Relaxed structures from a DFT study of an O vacancy near the interface of orthorhombic Hf0.5Zr0.5O2(100) on amorphous SiO2

They can include metastable forms and reference structures, such as a clean host or a free molecule. Learned potentials proposed many of the starting structures, and made any amorphous part.

A periodic cell (Hf50O347Si74Zr50, charge +1, net moment 1 μB), relaxed in HSE06:
521
Lattice="11.3553 11.343 0 -11.2586 11.343 0 0 0 25.8547" pbc="T T T"
O -1.615 7.978 0.027
O -1.565 19.318 0.017
O -0.102 10.249 0.061
O -0.058 21.596 0.059
O 2.886 5.999 0.16
O -6.348 7.644 0.238
O 4.963 7.644 0.237
O -4.513 12.402 0.185
O 6.799 12.401 0.19
O 2.933 17.338 0.16
O 0.351 6.777 0.327
O -4.036 8.842 0.264
O 7.275 8.844 0.26
O -1.945 13.223 0.286
O 9.365 13.225 0.291
O 0.398 18.117 0.32
O -8.855 10.917 0.383
O 2.456 10.918 0.381
O -6.357 15.473 0.418
O 4.952 15.468 0.421
Zr -2.188 4.119 0.959
Hf 1.099 4.97 0.958
Zr -8.842 13.171 0.961
Zr 2.467 13.168 0.961
Zr -2.138 15.458 0.954
Hf 1.146 16.31 0.955
Hf -7.747 9.286 1.056
Hf 3.562 9.286 1.054
Zr -0.011 8.588 1.21
Zr 0.039 19.929 1.201
Zr 4.649 5.84 1.301
Zr -4.472 10.684 1.29
Zr 6.837 10.68 1.291
Zr 4.699 17.18 1.296
Hf -3.078 7.392 1.408
Hf -0.795 11.94 1.442
Hf 10.511 11.941 1.446
Hf -5.343 14.12 1.37
Hf 5.968 14.117 1.377
Hf -3.027 18.732 1.401
O -2.515 10.743 1.76
O 8.794 10.745 1.765
O -7.016 12.957 1.797
O 4.294 12.953 1.799
O -0.343 15.047 1.849
O -0.394 3.709 1.856
O -4.716 6.199 1.879
O 1.862 8.458 1.895
O -4.666 17.542 1.877
O 1.91 19.795 1.892
O -5.987 10.091 2.417
O 5.32 10.088 2.416
O -3.568 14.665 2.438
O 7.742 14.665 2.445
O 0.929 1.091 2.473
O 2.017 3.402 2.453
O 0.981 12.428 2.466
O 2.071 14.742 2.455
O -2.417 5.608 2.596
O -1.402 7.928 2.57
O -2.367 16.947 2.588
O -1.35 19.268 2.56
O 3.206 5.582 2.661
O -7.148 7.917 2.663
O 4.158 7.913 2.659
O -0.277 10.227 2.699
O 3.261 16.925 2.66
O -0.225 21.568 2.696
O -4.781 12.364 2.755
O 6.529 12.36 2.764
O 0.708 6.152 2.943
O 0.762 17.489 2.935
O -3.819 8.691 2.966
O 7.489 8.695 2.958
O -8.293 10.749 3.044
O 3.017 10.745 3.043
O -5.964 15.382 3.013
O 5.348 15.381 3.017
O -1.511 1.627 3.118
O -1.463 12.968 3.111
Zr 0.258 2.846 3.623
Zr 2.424 7.326 3.615
Zr 4.64 11.847 3.62
Zr -6.665 11.852 3.62
Zr 0.311 14.185 3.619
Zr 2.477 18.664 3.611
Zr -4.248 5.116 3.656
Zr -2.04 9.695 3.727
Zr 9.27 9.69 3.722
Zr -4.199 16.452 3.65
Hf 3.429 4.075 4.021
Hf -1 6.304 4.02
Hf -5.656 8.594 3.967
Hf 5.651 8.59 3.961
Hf -10.051 10.887 3.988
Hf 1.257 10.878 3.988
Hf -3.306 13.153 4.024
Hf 8.003 13.155 4.033
Hf 3.484 15.418 4.02
Hf -0.946 17.633 4.011
O -0.956 4.247 4.535
O -5.469 6.537 4.481
O 5.844 6.539 4.478
O 1.26 8.792 4.513
O -3.197 11.104 4.539
O -7.75 13.33 4.48
O 3.575 13.334 4.483
O -0.9 15.583 4.529
O 1.317 20.141 4.504
O 8.121 11.104 4.552
O 0.513 1.284 5.049
O -6.239 10.347 5.037
O 5.079 10.345 5.041
O 0.572 12.624 5.034
O -1.674 19.426 5.047
O 2.758 5.816 5.123
O -1.728 8.097 5.061
O -3.952 14.899 5.063
O 7.357 14.905 5.072
O 2.817 17.157 5.12
O 1.685 3.548 5.241
O -2.829 5.831 5.223
O 1.743 14.89 5.239
O -2.775 17.153 5.212
O -7.35 8.082 5.268
O 3.956 8.081 5.262
O -0.583 10.378 5.277
O -5.057 12.636 5.349
O -0.542 21.718 5.273
O 6.261 12.635 5.363
O 0.188 6.532 5.724
O -4.334 8.829 5.67
O 6.983 8.827 5.657
O -8.836 11.092 5.729
O 2.487 11.092 5.721
O -6.567 15.607 5.713
O 4.744 15.607 5.723
O 0.252 17.873 5.71
O -2.072 13.371 5.756
O 9.231 13.373 5.771
Zr 0.152 19.965 6.244
Zr -2.19 4.093 6.291
Zr 4.576 6.341 6.276
Zr 0.081 8.631 6.272
Zr -4.447 10.89 6.291
Zr 6.867 10.883 6.286
Zr -8.947 13.142 6.291
Zr 2.369 13.14 6.287
Zr -2.139 15.417 6.296
Zr 4.629 17.692 6.282
Hf -3.18 7.435 6.591
Hf -7.652 9.681 6.613
Hf 3.658 9.679 6.612
Hf -0.885 11.976 6.612
Hf 10.417 11.974 6.617
Hf -3.142 18.75 6.561
Hf 1.365 5.135 6.659
Hf -5.395 14.225 6.663
Hf 5.907 14.227 6.668
Hf 1.429 16.477 6.654
O -4.876 6.25 7.117
O 1.929 8.58 7.14
O -4.829 17.571 7.099
O 1.984 19.899 7.132
O -0.364 3.98 7.187
O 8.68 10.849 7.217
O -2.626 10.853 7.185
O -7.124 13.101 7.197
O 4.196 13.092 7.211
O -0.302 15.342 7.18
O 0.821 1.143 7.629
O -1.412 7.969 7.644
O 0.882 12.483 7.594
O -1.361 19.301 7.622
O 3.147 5.666 7.692
O 5.421 10.239 7.67
O -5.905 10.252 7.66
O -3.627 14.784 7.72
O 7.687 14.79 7.732
O 3.204 17.015 7.694
O -2.53 5.703 7.841
O -0.268 10.225 7.829
O -2.476 17.035 7.83
O -0.195 21.543 7.802
O 1.982 3.401 7.946
O -7.03 7.994 7.872
O 4.279 7.986 7.857
O 2.054 14.741 7.941
O -4.734 12.515 7.988
O 6.584 12.51 8.008
O 0.762 6.282 8.34
O 7.528 8.547 8.283
O -3.785 8.59 8.321
O 0.822 17.629 8.335
O -1.542 1.735 8.445
O -8.247 10.836 8.376
O 3.085 10.832 8.378
O -1.476 13.115 8.426
O -6.009 15.317 8.42
O 5.311 15.317 8.427
Zr 9.271 9.643 8.811
Zr -4.364 5.251 8.912
Zr 2.505 7.443 8.876
Zr -2.08 9.752 8.884
Zr 0.242 14.227 8.944
Zr -4.31 16.57 8.902
Zr 2.558 18.788 8.879
Zr 0.173 2.895 8.959
Zr -6.508 11.994 8.962
Zr 4.803 11.976 8.97
Hf -10.086 10.848 9.145
Hf 1.229 10.826 9.146
Hf -1.092 6.436 9.178
Hf -1.026 17.726 9.169
Hf 3.429 4.052 9.34
Hf -5.6 8.726 9.289
Hf 5.713 8.717 9.269
Hf 7.976 13.354 9.327
Hf -3.32 13.283 9.353
Hf 3.488 15.387 9.356
O 1.259 20.15 9.647
O -5.594 6.635 9.687
O 5.722 6.633 9.671
O 1.217 8.777 9.658
O -0.995 4.367 9.821
O -0.927 15.701 9.833
O -2.997 11.296 9.979
O -7.727 13.323 9.983
O 3.643 13.318 10.028
O 0.71 12.568 10.096
O 0.585 1.217 10.167
O -1.701 8.172 10.231
O -1.615 19.468 10.203
O 2.739 5.838 10.253
O -6.148 10.483 10.253
O 5.149 10.464 10.288
O 2.797 17.177 10.25
O -0.65 21.751 10.315
O -2.884 5.985 10.4
O -0.585 10.396 10.362
O -3.947 15.065 10.41
O 7.353 15.071 10.421
O -2.833 17.321 10.389
O -7.417 8.213 10.541
O 3.899 8.206 10.528
O 1.609 3.554 10.627
O 6.359 12.742 10.648
O -5.064 12.813 10.631
O 1.677 14.89 10.623
O 7.126 9.04 10.831
O -4.28 8.983 10.938
O 0.008 6.565 11.011
O -6.587 15.669 11.046
O 0.087 17.912 11.002
O -2.119 2.217 11.097
O -9.053 10.876 11.128
O 2.271 10.859 11.122
O 4.734 15.663 11.055
O -2.1 13.575 11.154
Zr 4.464 6.424 11.433
Zr 0.117 8.681 11.444
Zr 4.514 17.763 11.444
Zr 0.183 20.02 11.425
Zr -2.251 4.296 11.493
Zr -9.051 12.929 11.524
Zr 2.228 12.906 11.515
Zr -2.213 15.641 11.5
Zr -4.564 10.987 11.683
Hf -1.278 11.769 11.669
Hf 10.203 11.844 11.653
Hf -3.075 7.578 11.831
Zr 6.652 10.926 11.757
Hf -3.001 18.938 11.786
Hf 1.249 5.293 11.854
Hf 1.294 16.616 11.853
O -4.917 6.407 12.15
O 6.402 6.468 12.123
Hf -5.34 14.416 12.112
Hf 5.963 14.394 12.123
O 1.808 8.248 12.285
Hf -7.946 9.521 12.303
Hf 3.322 9.512 12.325
O 8.487 11.167 12.286
O 1.862 19.616 12.276
O -0.427 4.006 12.514
O -0.391 15.356 12.513
O -2.853 11.14 12.597
O 0.322 12.847 12.593
O 0.353 1.53 12.676
O 3.02 5.862 12.83
O 3.059 17.188 12.825
O -1.422 8.202 12.879
O -0.351 10.344 12.94
O -1.366 19.571 12.855
O -0.293 21.714 12.939
O -2.528 5.817 12.983
O -7.766 12.395 12.962
O 3.488 12.361 12.992
O -2.465 17.21 12.973
O -6.145 10.433 13.079
O 5.122 10.413 13.149
O -5.159 12.643 13.142
O -6.683 7.774 13.166
O 4.616 7.797 13.151
O 6.099 12.614 13.161
O -3.809 15.232 13.219
O 7.499 15.17 13.231
O 1.928 3.351 13.28
O 1.939 14.646 13.269
O 7.265 8.436 13.418
Si 0.328 14.23 13.407
Si 0.325 2.937 13.45
Si 6.123 7.344 13.524
O -4.015 8.314 13.522
Si -5.196 7.269 13.564
O -6.694 14.813 13.582
O 4.579 14.775 13.571
O 0.818 5.865 13.777
Si -6.455 11.887 13.786
Si 4.794 11.882 13.825
O 0.856 17.218 13.764
Si -0.986 9.298 14.021
Si -0.918 20.649 14.008
Si -3.494 5.179 14.144
Si -3.435 16.577 14.132
O -8.599 9.888 14.158
O 2.671 9.892 14.176
Si 2.291 6.163 14.324
Si 2.328 17.495 14.317
Si 3.201 3.564 14.395
Si 3.211 14.877 14.383
O -4.82 6.049 14.604
O -4.727 17.5 14.585
O 0.289 8.738 14.82
O 0.358 20.092 14.799
O -0.248 2.736 14.893
O -0.23 14.03 14.856
O -2.118 9.614 15.129
O 9.201 9.617 15.112
O 2.932 4.944 15.179
O 2.529 7.483 15.194
Si 1.852 8.96 15.191
O 2.95 16.262 15.163
O 2.583 18.817 15.182
Si 1.926 20.303 15.168
O -6.502 12.039 15.409
O 4.775 12.038 15.445
O -2.618 5.008 15.483
O -8.378 13.743 15.476
O 2.896 13.729 15.481
O -2.576 16.375 15.477
O -10.905 11.672 15.988
O 0.39 11.651 15.986
Si -0.248 1.802 16.213
Si -0.206 13.129 16.196
Si -7.151 13.198 16.374
Si 4.117 13.205 16.396
O -1.74 18.723 16.448
O -1.804 7.37 16.454
O -6.185 14.504 16.544
Si -2.111 8.958 16.628
O -1.756 12.951 16.599
O 9.549 12.962 16.592
O 5.082 14.513 16.556
Si -2.043 20.31 16.62
Si -1.914 5.786 16.733
O 1.762 9.574 16.704
Si -1.857 17.138 16.728
O 1.834 20.925 16.677
O -0.465 16.375 17.049
O -0.521 5.031 17.069
Si 0.6 21.863 17.144
Si 0.523 10.513 17.157
O 0.534 2.655 17.336
O 0.59 14.003 17.295
O 7.519 14.419 17.335
O -3.534 9.155 17.426
O 7.794 9.168 17.421
O -0.876 9.699 17.391
O -3.761 14.421 17.359
O -0.803 21.052 17.371
Si -5.222 14.931 17.771
Si 6.063 14.931 17.771
O -7.59 12.759 17.875
O 3.682 12.769 17.896
Si -2.548 13.522 17.88
Si 8.735 13.528 17.865
Si -0.24 3.832 18.136
O -2.707 5.58 18.106
Si -0.171 15.175 18.113
O -2.639 16.93 18.107
O -5.171 16.508 18.157
O 6.118 16.505 18.167
O -10.442 11.333 18.509
O 0.814 11.354 18.512
O -1.591 3.115 18.709
O -3.129 12.278 18.707
O 8.141 12.288 18.691
O -1.51 14.455 18.71
Si -4.239 8.921 18.897
Si 7.083 8.928 18.892
Si -3.993 5.817 19.014
Si -3.931 17.165 19.01
O -5.713 14.097 19.06
O 5.584 14.092 19.062
O -5.85 9.066 19.191
O 5.471 9.067 19.185
O -4.009 7.388 19.3
O 7.316 7.394 19.29
Si -7.021 13.198 19.349
O 0.726 15.689 19.324
O 0.646 4.339 19.356
Si 4.275 13.199 19.362
O 1.292 6.894 19.698
O 1.342 18.245 19.693
O -3.52 9.956 19.905
O 7.798 9.966 19.901
O 0.591 9.367 20.042
Si 0.317 10.938 19.993
Si -2.801 11.392 20.01
Si 8.505 11.409 19.991
Si 0.37 22.285 19.981
O 10.076 11.24 20.102
O -6.575 11.88 20.14
O 4.726 11.877 20.143
O 0.611 20.71 20.062
O -1.236 11.202 20.175
O -3.854 5.066 20.429
Si 1.161 5.436 20.387
O -8.221 8.728 20.431
O 3.102 8.71 20.428
O -7.973 14.007 20.395
O 3.329 14.006 20.415
O -3.804 16.416 20.427
Si 1.219 16.781 20.373
Si 1.564 8.229 20.574
Si -6.616 8.801 20.618
Si 4.706 8.794 20.613
Si 1.601 19.577 20.577
O 2.625 5.089 20.935
O 2.682 16.44 20.93
O -10.266 11.761 21.153
O 1.062 11.756 21.15
O -6.185 15.696 21.239
O 5.124 15.692 21.247
O -3.288 12.215 21.284
O 8.044 12.225 21.28
Si 3.56 3.9 21.442
O -6.107 7.455 21.365
O 5.217 7.451 21.36
Si 3.609 15.248 21.451
O 0.184 5.533 21.677
O -6.24 9.947 21.703
O 5.078 9.941 21.698
Si -6.58 11.513 21.721
Si 4.735 11.506 21.722
Si -4.676 15.959 21.704
Si 6.632 15.958 21.71
O 0.239 16.867 21.663
O 1.061 7.953 22.094
O 1.106 19.288 22.097
O -4.028 14.6 22.262
O 7.282 14.6 22.271
O 3.319 11.749 22.402
O -8.001 11.761 22.389
Si -4.028 13.006 22.439
Si 7.292 13.005 22.438
O -5.525 12.415 22.546
O 5.799 12.405 22.538
Si -9.572 11.98 22.578
Si 1.746 11.974 22.58
O -4.796 5.774 22.841
Si 0.456 6.636 22.838
O -4.748 17.111 22.843
Si 0.505 17.965 22.831
Si -5.829 7.023 22.902
Si 5.482 7.021 22.9
O 3.348 3.655 23.035
O 3.393 15.01 23.044
O 1.379 2.11 23.175
O 1.437 13.448 23.173
O 4.106 6.679 23.661
O -0.897 6.772 23.702
O -10.078 10.906 23.692
O 1.232 10.901 23.691
O 4.155 18.02 23.667
O -0.85 18.1 23.693
O -5.125 8.219 23.76
O 6.186 8.216 23.759
O -3.185 12.741 23.799
O 8.128 12.739 23.802
O 1.625 6.23 23.86
O 1.674 17.565 23.857
Si 2.492 2.836 24.144
Si 2.544 14.178 24.146
Si 2.843 6.939 24.669
Si 2.888 18.28 24.669
O -7.961 13.074 24.984
O 3.353 13.075 24.986
O 2.685 8.465 25.174
O 2.728 19.806 25.175
Si -1.107 6.44 25.288
Si -5.415 8.673 25.263
Si 5.895 8.673 25.261
Si -10.165 11.089 25.277
Si 1.145 11.086 25.276
Si -3.328 13.242 25.3
Si 7.983 13.241 25.303
Si -1.059 17.778 25.281
O 1.863 3.57 25.505
O -0.618 4.796 25.547
O 1.911 14.908 25.507
O -0.57 16.135 25.542
O -6.087 10.095 25.653
O 5.224 10.095 25.653
O -3.813 14.741 25.665
O 7.496 14.741 25.668
O 0.593 1.209 25.805
O -2.655 5.892 25.839
O 0.642 12.55 25.8
O -2.606 17.232 25.833
